Relaxed crystal structures

Fe5AlSi4 (P4/mmm), relaxed in PBEsol:
{"group": "P4/mmm", "cell": {"a": 2.744, "c": 13.79}, "sites": [["Fe", "1a", 0, 0, 0], ["Fe", "2g", 0, 0, 0.1959], ["Fe", "2g", 0, 0, 0.3905], ["Al", "1d", 0.5, 0.5, 0.5], ["Si", "2h", 0.5, 0.5, 0.0994], ["Si", "2h", 0.5, 0.5, 0.2992]]}
